Relaxed structures: Cmc21 Rb2Se3(010) on Fd-3m Si(110)

2 cells of Rb2Se3(010) on 6 of Si(110), with [100] along [1-10]; the film is strained by +3.4% and −1.6% in the plane and −0.1% along its normal. The learned potential PET-MAD placed the film on the substrate, for up to three pairs of terminations. DFT then relaxed up to 6 Å on each side of the interface, with the rest of the substrate held and the rest of the film rigid, and the same atoms of each slab alone.

The interface (12 H, 40 Rb, 60 Se and 144 Si atoms), relaxed in r2SCAN+rVV10:
256
Lattice="7.6806 0 0 0 16.293 0 0 0 64" pbc="T T F"
H 0.008 2.223 7.061
H 3.848 2.223 7.061
H 1.932 4.58 7.06
H 5.772 4.58 7.06
H 0.008 7.654 7.061
H 3.848 7.654 7.061
H 1.932 10.011 7.06
H 5.772 10.011 7.06
H 0.008 13.085 7.061
H 3.848 13.085 7.061
H 1.932 15.443 7.06
H 5.772 15.443 7.06
Si 1.927 0.02 8.276
Si 5.768 0.02 8.276
Si 0.008 1.355 8.277
Si 3.849 1.355 8.277
Si 1.927 5.451 8.276
Si 5.768 5.451 8.276
Si 0.008 6.786 8.277
Si 3.849 6.786 8.277
Si 1.927 10.882 8.276
Si 5.768 10.882 8.276
Si 0.008 12.217 8.277
Si 3.849 12.217 8.277
Si 0.006 2.723 10.177
Si 3.846 2.723 10.177
Si 1.927 4.077 10.175
Si 5.767 4.077 10.175
Si 0.006 8.154 10.177
Si 3.846 8.154 10.177
Si 1.927 9.508 10.175
Si 5.767 9.508 10.175
Si 0.006 13.585 10.177
Si 3.846 13.585 10.177
Si 1.927 14.939 10.175
Si 5.767 14.939 10.175
Si 1.922 0.004 12.09
Si 5.763 0.004 12.09
Si 0.004 1.359 12.089
Si 3.844 1.359 12.089
Si 1.922 5.435 12.09
Si 5.763 5.435 12.09
Si 0.004 6.79 12.089
Si 3.844 6.79 12.089
Si 1.922 10.866 12.09
Si 5.763 10.866 12.09
Si 0.004 12.221 12.089
Si 3.844 12.221 12.089
Si 0 2.716 14.004
Si 3.84 2.716 14.004
Si 1.92 4.073 14.004
Si 5.76 4.073 14.004
Si 0 8.146 14.004
Si 3.84 8.146 14.004
Si 1.92 9.504 14.004
Si 5.76 9.504 14.004
Si 0 13.578 14.004
Si 3.84 13.578 14.004
Si 1.92 14.935 14.004
Si 5.76 14.935 14.004
Si 1.92 0 15.924
Si 5.76 0 15.924
Si 0 1.358 15.924
Si 3.84 1.358 15.924
Si 1.92 5.431 15.924
Si 5.76 5.431 15.924
Si 0 6.789 15.924
Si 3.84 6.789 15.924
Si 1.92 10.862 15.924
Si 5.76 10.862 15.924
Si 0 12.22 15.924
Si 3.84 12.22 15.924
Si 0 2.716 17.844
Si 3.84 2.716 17.844
Si 1.92 4.073 17.844
Si 5.76 4.073 17.844
Si 0 8.146 17.844
Si 3.84 8.146 17.844
Si 1.92 9.504 17.844
Si 5.76 9.504 17.844
Si 0 13.578 17.844
Si 3.84 13.578 17.844
Si 1.92 14.935 17.844
Si 5.76 14.935 17.844
Si 1.92 0 19.764
Si 5.76 0 19.764
Si 0 1.358 19.764
Si 3.84 1.358 19.764
Si 1.92 5.431 19.764
Si 5.76 5.431 19.764
Si 0 6.789 19.764
Si 3.84 6.789 19.764
Si 1.92 10.862 19.764
Si 5.76 10.862 19.764
Si 0 12.22 19.764
Si 3.84 12.22 19.764
Si 0 2.716 21.684
Si 3.84 2.716 21.684
Si 1.92 4.073 21.684
Si 5.76 4.073 21.684
Si 0 8.146 21.684
Si 3.84 8.146 21.684
Si 1.92 9.504 21.684
Si 5.76 9.504 21.684
Si 0 13.578 21.684
Si 3.84 13.578 21.684
Si 1.92 14.935 21.684
Si 5.76 14.935 21.684
Si 1.92 0 23.604
Si 5.76 0 23.604
Si 0 1.358 23.604
Si 3.84 1.358 23.604
Si 1.92 5.431 23.604
Si 5.76 5.431 23.604
Si 0 6.789 23.604
Si 3.84 6.789 23.604
Si 1.92 10.862 23.604
Si 5.76 10.862 23.604
Si 0 12.22 23.604
Si 3.84 12.22 23.604
Si 5.747 9.399 25.423
Si 5.736 4.06 25.518
Si 0.028 8.134 25.491
Si 3.806 8.12 25.501
Si 1.925 9.498 25.522
Si 0.006 13.631 25.468
Si 3.837 13.6 25.546
Si 0.01 2.728 25.59
Si 3.814 2.677 25.6
Si 1.938 4.109 25.577
Si 1.922 14.99 25.57
Si 5.755 14.992 25.577
Si 7.67 12.12 27.231
Si 5.733 5.548 27.337
Si 5.798 10.764 27.262
Si 0.019 6.824 27.423
Si 3.873 12.062 27.39
Si 1.96 5.5 27.511
Si 3.858 6.949 27.519
Si 1.911 10.797 27.484
Si 5.757 0.017 27.565
Si 3.793 1.33 27.601
Si 7.671 1.39 27.577
Si 1.858 16.227 27.607
Si 3.855 13.867 28.785
Si 7.396 13.335 29.137
Si 5.723 4.225 29.208
Si 5.984 9.643 29.297
Si 3.755 2.964 29.357
Si 7.676 2.996 29.362
Si 0.046 8.114 29.369
Si 2.013 9.427 29.436
Si 1.784 14.611 29.363
Si 4.023 8.24 29.529
Si 5.75 14.986 29.513
Si 1.887 4.374 29.601
Se 6.793 11.523 30.645
Se 1.904 10.536 31.584
Se 3.622 2.489 31.703
Se 7.525 2.675 31.776
Rb 5.195 6.085 32.046
Rb 1.701 7.119 32.066
Rb 4.246 13.104 32.119
Rb 0.774 15.764 32.139
Se 5.62 1.331 32.421
Se 3.811 9.746 32.91
Se 1.177 4.723 34.228
Se 1.093 13.091 34.181
Se 6.78 14.253 34.748
Se 3.115 5.896 34.94
Se 7.027 6.106 34.865
Se 2.892 14.477 34.903
Rb 1.254 9.195 35.241
Rb 1.041 1.138 35.392
Rb 5.079 3.239 35.42
Rb 4.859 11.545 35.683
Rb 4.95 7.385 37.334
Rb 4.95 15.532 37.334
Rb 1.11 5.072 37.539
Rb 1.11 13.219 37.539
Se 2.969 2.03 38.248
Se 6.928 2.022 38.239
Se 2.969 10.177 38.248
Se 6.928 10.169 38.239
Se 1.109 0.633 38.782
Se 1.109 8.779 38.782
Se 4.95 4.706 39.585
Se 4.95 12.853 39.585
Se 3.089 6.098 40.125
Se 6.807 6.104 40.122
Se 3.089 14.244 40.125
Se 6.807 14.25 40.122
Rb 4.948 0.999 40.83
Rb 4.948 9.145 40.83
Rb 1.109 3.313 41.027
Rb 1.109 11.46 41.027
Rb 1.11 7.385 42.736
Rb 1.11 15.532 42.736
Rb 4.95 5.072 42.941
Rb 4.95 13.219 42.941
Se 3.088 2.022 43.641
Se 3.088 10.169 43.641
Se 6.809 2.03 43.65
Se 6.809 10.177 43.65
Se 4.95 0.633 44.184
Se 4.95 8.779 44.184
Se 1.11 4.706 44.987
Se 1.11 12.853 44.987
Se 2.967 6.104 45.524
Se 6.929 6.098 45.527
Se 6.929 14.244 45.527
Se 2.967 14.25 45.524
Rb 1.108 0.999 46.232
Rb 1.108 9.145 46.232
Rb 4.949 3.313 46.429
Rb 4.949 11.46 46.429
Rb 4.95 7.385 48.138
Rb 4.95 15.532 48.138
Rb 1.11 5.072 48.343
Rb 1.11 13.219 48.343
Se 6.928 2.022 49.043
Se 6.928 10.169 49.043
Se 2.969 2.03 49.052
Se 2.969 10.177 49.052
Se 1.109 0.633 49.586
Se 1.109 8.779 49.586
Se 4.95 4.706 50.389
Se 4.95 12.853 50.389
Se 3.089 6.098 50.929
Se 6.807 6.104 50.926
Se 3.089 14.244 50.929
Se 6.807 14.25 50.926
Rb 4.948 0.999 51.634
Rb 4.948 9.145 51.634
Rb 1.109 3.313 51.831
Rb 1.109 11.46 51.831
Rb 1.109 7.357 53.516
Rb 1.109 15.504 53.516
Rb 4.954 5.097 53.703
Rb 4.954 13.243 53.703
Se 3.054 2.03 54.518
Se 6.834 2.034 54.518
Se 3.054 10.177 54.518
Se 6.834 10.181 54.518
Se 4.944 0.643 55.02
Se 4.944 8.789 55.02
Se 1.107 4.757 55.857
Se 1.107 12.903 55.857
Se 2.995 6.136 56.32
Se 6.895 6.133 56.327
Se 2.995 14.282 56.32
Se 6.895 14.28 56.327
Rb 1.106 0.711 56.998
Rb 4.946 3.503 57.043
Rb 1.106 8.857 56.998
Rb 4.946 11.65 57.043

The strained slab of Cmc21 Rb2Se3(010) alone (40 Rb and 60 Se atoms), relaxed in r2SCAN+rVV10:
100
Lattice="7.6806 0 0 0 16.293 0 0 0 38.4" pbc="T T F"
Rb 4.963 4.858 6.797
Rb 1.122 7.605 6.763
Rb 4.963 13.013 6.798
Rb 1.122 15.745 6.764
Se 3.077 2.122 7.451
Se 6.85 2.123 7.456
Se 3.077 10.276 7.451
Se 6.851 10.276 7.456
Se 4.964 0.731 7.91
Se 4.963 8.884 7.908
Se 1.122 4.751 8.804
Se 1.123 12.896 8.806
Se 3.003 6.156 9.294
Se 6.923 6.157 9.295
Se 3.003 14.302 9.297
Se 6.924 14.302 9.299
Rb 1.129 1.068 10.07
Rb 1.129 9.216 10.069
Rb 4.965 3.324 10.244
Rb 4.965 11.472 10.246
Rb 4.965 7.439 11.948
Rb 4.965 15.586 11.948
Rb 1.125 5.126 12.152
Rb 1.125 13.273 12.152
Se 2.985 2.084 12.862
Se 6.944 2.076 12.853
Se 2.985 10.231 12.862
Se 6.944 10.223 12.853
Se 1.125 0.687 13.395
Se 1.125 8.833 13.395
Se 4.966 4.76 14.198
Se 4.966 12.907 14.198
Se 3.104 6.152 14.739
Se 6.823 6.158 14.736
Se 3.104 14.298 14.739
Se 6.823 14.304 14.736
Rb 4.964 1.053 15.444
Rb 4.964 9.199 15.444
Rb 1.124 3.367 15.641
Rb 1.124 11.514 15.641
Rb 1.125 7.439 17.35
Rb 1.125 15.586 17.35
Rb 4.965 5.126 17.554
Rb 4.965 13.273 17.554
Se 3.103 2.076 18.255
Se 6.825 2.084 18.264
Se 3.103 10.223 18.255
Se 6.825 10.231 18.264
Se 4.965 0.687 18.797
Se 4.965 8.833 18.797
Se 1.125 4.76 19.6
Se 1.125 12.907 19.6
Se 2.982 6.158 20.138
Se 6.945 6.152 20.14
Se 2.982 14.304 20.138
Se 6.945 14.298 20.14
Rb 1.123 1.053 20.846
Rb 1.123 9.199 20.846
Rb 4.965 3.367 21.043
Rb 4.965 11.514 21.043
Rb 4.965 7.439 22.752
Rb 4.965 15.586 22.752
Rb 1.125 5.126 22.956
Rb 1.125 13.273 22.956
Se 2.985 2.084 23.666
Se 6.944 2.076 23.657
Se 2.985 10.231 23.666
Se 6.944 10.223 23.657
Se 1.125 0.687 24.199
Se 1.125 8.833 24.199
Se 4.966 4.76 25.002
Se 4.966 12.907 25.002
Se 3.104 6.152 25.543
Se 6.823 6.158 25.54
Se 3.104 14.298 25.543
Se 6.823 14.304 25.54
Rb 4.964 1.053 26.248
Rb 4.964 9.199 26.248
Rb 1.124 3.367 26.445
Rb 1.124 11.514 26.445
Rb 1.125 7.412 28.129
Rb 1.125 15.558 28.129
Rb 4.97 5.151 28.317
Rb 4.97 13.297 28.317
Se 3.07 2.084 29.131
Se 6.85 2.088 29.131
Se 3.07 10.231 29.131
Se 6.85 10.235 29.131
Se 4.96 0.697 29.633
Se 4.96 8.843 29.633
Se 1.122 4.811 30.471
Se 1.122 12.957 30.471
Se 3.011 6.19 30.933
Se 6.911 6.187 30.94
Se 3.011 14.336 30.933
Se 6.911 14.334 30.94
Rb 1.121 0.765 31.611
Rb 1.121 8.912 31.611
Rb 4.961 3.557 31.657
Rb 4.961 11.704 31.657
